Relaxed structures from a DFT study of CCHCHC(C)C adsorbed on Ir(211)

They can include metastable forms and reference structures, such as a clean host or a free molecule. Learned potentials proposed many of the starting structures, and made any amorphous part.

A slab (C6H2Ir72), relaxed in rev-vdW-DF2 with the first 36 atoms held:
80
Lattice="10.5678 0 0 -2.1136 10.3543 0 0 0 25" pbc="T T F"
Ir 9.511 0.863 6
Ir 7.397 2.589 6
Ir 5.284 4.314 6
Ir 3.17 6.04 6
Ir 1.057 7.766 6
Ir -1.057 9.492 6
Ir 3.523 0 6.788
Ir 1.409 1.726 6.788
Ir -0.705 3.451 6.788
Ir 7.75 5.177 6.788
Ir 5.636 6.903 6.788
Ir 3.523 8.629 6.788
Ir 5.988 0.863 7.575
Ir 3.875 2.589 7.575
Ir 1.761 4.314 7.575
Ir -0.352 6.04 7.575
Ir 8.102 7.766 7.575
Ir 5.988 9.492 7.575
Ir 0 0 8.363
Ir 8.454 1.726 8.363
Ir 6.341 3.451 8.363
Ir 4.227 5.177 8.363
Ir 2.114 6.903 8.363
Ir 0 8.629 8.363
Ir 2.466 0.863 9.151
Ir 0.352 2.589 9.151
Ir 8.806 4.314 9.151
Ir 6.693 6.04 9.151
Ir 4.579 7.766 9.151
Ir 2.466 9.492 9.151
Ir 7.045 0 9.938
Ir 4.932 1.726 9.938
Ir 2.818 3.451 9.938
Ir 0.705 5.177 9.938
Ir -1.409 6.903 9.938
Ir 7.045 8.629 9.938
Ir 9.499 0.843 10.727
Ir 7.385 2.566 10.7
Ir 5.275 4.3 10.718
Ir 3.153 6.03 10.698
Ir 1.04 7.749 10.711
Ir -1.057 9.49 10.707
Ir 1.4 1.716 11.448
Ir 9.842 3.426 11.451
Ir 7.735 5.148 11.457
Ir 5.62 6.879 11.473
Ir 3.502 8.614 11.45
Ir 1.398 10.334 11.461
Ir 8.114 7.788 12.246
Ir 5.977 0.9 12.285
Ir 3.858 2.576 12.253
Ir 1.783 4.316 12.266
Ir -0.353 6.051 12.254
Ir 5.991 9.497 12.263
Ir 8.452 1.732 13.128
Ir 4.187 5.163 13.147
Ir 2.129 6.888 13.112
Ir 0 0.002 13.16
Ir 6.367 3.416 13.23
Ir 0.003 8.631 13.155
Ir 2.428 0.812 13.762
Ir 0.323 2.564 13.769
Ir 8.845 4.304 13.787
Ir 2.448 9.431 13.766
Ir 6.736 6.08 13.938
Ir 4.522 7.798 13.878
Ir 0.663 5.106 14.499
Ir -1.369 6.84 14.507
Ir 6.989 8.609 14.526
Ir 4.838 10.348 14.515
Ir 4.888 1.609 14.615
Ir 2.687 3.384 14.618
C 5.583 4.633 14.601
C 5.847 7.173 15.412
C 4.313 3.099 15.703
C 4.914 4.395 15.852
C 5.225 6.712 16.6
C 4.79 5.407 16.828
H 5.016 7.463 17.37
H 4.256 5.179 17.752

A slab (C6H2Ir72), relaxed in rev-vdW-DF2 with the first 36 atoms held:
80
Lattice="10.5678 0 0 -2.1136 10.3543 0 0 0 25" pbc="T T F"
Ir 9.511 0.863 6
Ir 7.397 2.589 6
Ir 5.284 4.314 6
Ir 3.17 6.04 6
Ir 1.057 7.766 6
Ir -1.057 9.492 6
Ir 3.523 0 6.788
Ir 1.409 1.726 6.788
Ir -0.705 3.451 6.788
Ir 7.75 5.177 6.788
Ir 5.636 6.903 6.788
Ir 3.523 8.629 6.788
Ir 5.988 0.863 7.575
Ir 3.875 2.589 7.575
Ir 1.761 4.314 7.575
Ir -0.352 6.04 7.575
Ir 8.102 7.766 7.575
Ir 5.988 9.492 7.575
Ir 0 0 8.363
Ir 8.454 1.726 8.363
Ir 6.341 3.451 8.363
Ir 4.227 5.177 8.363
Ir 2.114 6.903 8.363
Ir 0 8.629 8.363
Ir 2.466 0.863 9.151
Ir 0.352 2.589 9.151
Ir 8.806 4.314 9.151
Ir 6.693 6.04 9.151
Ir 4.579 7.766 9.151
Ir 2.466 9.492 9.151
Ir 7.045 0 9.938
Ir 4.932 1.726 9.938
Ir 2.818 3.451 9.938
Ir 0.705 5.177 9.938
Ir -1.409 6.903 9.938
Ir 7.045 8.629 9.938
Ir 9.498 0.839 10.72
Ir 7.391 2.56 10.695
Ir 5.27 4.297 10.714
Ir 3.144 6.028 10.695
Ir 1.036 7.748 10.72
Ir -1.054 9.495 10.699
Ir 9.853 3.427 11.444
Ir 7.74 5.152 11.45
Ir 5.613 6.888 11.449
Ir 3.501 8.613 11.444
Ir 1.388 1.707 11.467
Ir 1.395 10.33 11.467
Ir 3.861 2.571 12.249
Ir 8.135 7.806 12.24
Ir 5.982 0.897 12.293
Ir 1.797 4.314 12.293
Ir -0.365 6.055 12.276
Ir 6.006 9.481 12.277
Ir 8.449 1.72 13.13
Ir 2.109 6.896 13.13
Ir 6.364 3.41 13.192
Ir 4.183 5.192 13.192
Ir -0.007 8.627 13.164
Ir 8.454 10.347 13.164
Ir 2.44 0.831 13.779
Ir 0.319 2.56 13.78
Ir 8.866 4.246 13.773
Ir 6.712 6.062 13.765
Ir 4.501 7.81 13.773
Ir 2.445 9.453 13.78
Ir 0.647 5.102 14.511
Ir 4.87 10.282 14.511
Ir 4.892 1.648 14.625
Ir 2.751 3.396 14.625
C 5.588 4.686 14.56
Ir 9.11 6.796 14.588
Ir 6.952 8.558 14.589
C 7.269 6.74 15.589
C 4.397 3.226 15.709
C 5.308 4.337 15.914
C 6.797 6.151 16.796
C 5.909 5.061 16.963
H 7.171 6.599 17.724
H 5.678 4.766 17.989

A slab (C6H2Ir72), relaxed in rev-vdW-DF2 with the first 36 atoms held:
80
Lattice="10.5678 0 0 -2.1136 10.3543 0 0 0 25" pbc="T T F"
Ir 9.511 0.863 6
Ir 7.397 2.589 6
Ir 5.284 4.314 6
Ir 3.17 6.04 6
Ir 1.057 7.766 6
Ir -1.057 9.492 6
Ir 3.523 0 6.788
Ir 1.409 1.726 6.788
Ir -0.705 3.451 6.788
Ir 7.75 5.177 6.788
Ir 5.636 6.903 6.788
Ir 3.523 8.629 6.788
Ir 5.988 0.863 7.575
Ir 3.875 2.589 7.575
Ir 1.761 4.314 7.575
Ir -0.352 6.04 7.575
Ir 8.102 7.766 7.575
Ir 5.988 9.492 7.575
Ir 0 0 8.363
Ir 8.454 1.726 8.363
Ir 6.341 3.451 8.363
Ir 4.227 5.177 8.363
Ir 2.114 6.903 8.363
Ir 0 8.629 8.363
Ir 2.466 0.863 9.151
Ir 0.352 2.589 9.151
Ir 8.806 4.314 9.151
Ir 6.693 6.04 9.151
Ir 4.579 7.766 9.151
Ir 2.466 9.492 9.151
Ir 7.045 0 9.938
Ir 4.932 1.726 9.938
Ir 2.818 3.451 9.938
Ir 0.705 5.177 9.938
Ir -1.409 6.903 9.938
Ir 7.045 8.629 9.938
Ir 9.497 0.841 10.697
Ir 7.378 2.577 10.718
Ir 5.266 4.298 10.705
Ir 3.155 6.021 10.715
Ir 1.052 7.767 10.694
Ir -1.067 9.47 10.704
Ir 1.388 1.699 11.457
Ir 9.835 3.432 11.469
Ir 7.731 5.155 11.466
Ir 5.617 6.886 11.461
Ir 3.504 8.614 11.457
Ir 1.397 10.339 11.461
Ir -0.332 6.068 12.239
Ir 5.993 0.841 12.268
Ir 3.917 2.583 12.288
Ir 1.773 4.324 12.254
Ir 8.106 7.771 12.266
Ir 5.99 9.512 12.273
Ir 10.554 0.001 13.087
Ir 4.244 5.174 13.138
Ir 2.119 6.904 13.149
Ir -0.012 8.627 13.138
Ir 8.475 1.713 13.159
Ir 6.31 3.449 13.254
Ir 2.404 0.83 13.766
Ir 0.394 2.584 13.787
Ir 6.668 6.067 13.784
Ir 4.541 7.738 13.76
Ir 2.403 9.443 13.763
Ir 8.847 4.373 13.884
Ir 2.769 3.373 14.504
Ir 0.685 5.12 14.495
Ir 9.105 6.868 14.503
Ir 4.793 1.662 14.596
Ir 7.043 8.582 14.591
C 7.712 2.978 14.66
Ir 4.911 10.217 14.683
C 6.305 1.449 15.715
C 7.57 2.083 15.785
C 6.489 9.859 15.881
C 8.639 1.746 16.718
C 9.058 0.45 16.843
H 9.145 2.562 17.241
H 9.831 0.166 17.563
